Computed properties of Ba2TeI2 (R-3m)

Ba2TeI2 was derived from Sr2TeI2 (R-3m; itself a constructed crystal) by replacing Sr by Ba.

Our DFT code relaxed the cell in r2SCAN+rVV10, with our DFT code's soft PAW datasets, plane waves to 500 eV, Gaussian smearing of 0.02 eV. That geometry also served for the hybrid HSE06 (our DFT code). A copy was also relaxed with rVV10 (our DFT code).

Computing times, on virtual CPUs of a shared AMD EPYC server
Method | k-points | One run
r2SCAN+rVV10 (our DFT code) | 6×6×6 | 52 s on 1 CPU
r2SCAN+rVV10 (VASP) | 6×6×6 | not given
rVV10 (our DFT code) | 6×6×6 | 38 s on 1 CPU
GLLB-SC (GPAW) | 6×6×6 | not given
HSE06 (our DFT code) | 3×3×3 | 46 s on 1 CPU
PBE0+SOC (our DFT code) | 3×3×3 | 2.9 min on 2 CPUs
RPA@r2SCAN (VASP) | n/a | not given
One run is the wall time to compute the 5-atom cell from scratch, at fixed geometry with those k-points, plus any analysis of its bands, orbitals and charges, which differs between methods. The RPA's time for a cell covers about twenty starts of its program, on the primitive cell and several k-meshes, which count as one run.

Spin-orbit coupling is left out of the properties listed below, though the crystal holds I and Te. The formation energy's elemental references include the I2 molecule.

Property | r2SCAN+rVV10 | HSE06 | rVV10
Band gap (eV) | 2.93 | 3.42 | 2.40
Formation energy (eV/atom) | −2.201 | n/a | −1.990
Volume per atom (Å³) | 47.75 | n/a | 47.62
Bulk modulus (GPa) | n/a | n/a | 18
Harmonic-mean electron mass (m_e) | 0.664 | n/a | 0.626
Harmonic-mean hole mass (m_e) | 0.82 | n/a | 0.71

In r2SCAN+rVV10 the gap is indirect; the valence edge is mainly Te p and I p; the conduction edge is mainly Ba d. AK13 in the program VASP disagrees on the harmonic-mean hole mass, giving 1.44 m_e. GLLB-SC in the program GPAW disagrees on the band gap, giving 4.76 eV.

At 0 K, r2SCAN+rVV10 finds no imaginary vibration at the zone centre. The RPA's numerical error is about 5 meV per atom in a crystal with a clear gap and 15 in one without, or at times three times that, so it doesn't resolve smaller differences. In RPA@r2SCAN (VASP), at the r2SCAN+rVV10 geometry, this crystal's formation energy from the elements is −2.149 eV/atom.

data_Ba2TeI2
_symmetry_space_group_name_H-M 'R-3m'
_symmetry_Int_Tables_number 166
_cell_length_a 5.025
_cell_length_b 5.025
_cell_length_c 32.753
_cell_angle_alpha 90
_cell_angle_beta 90
_cell_angle_gamma 120
loop_
_atom_site_label
_atom_site_fract_x
_atom_site_fract_y
_atom_site_fract_z
Ba1 0 0 0.3947
Te1 0 0 0
I1 0 0 0.2161

Ba has 3 I at 3.43 and 3 Te at 3.53 Å.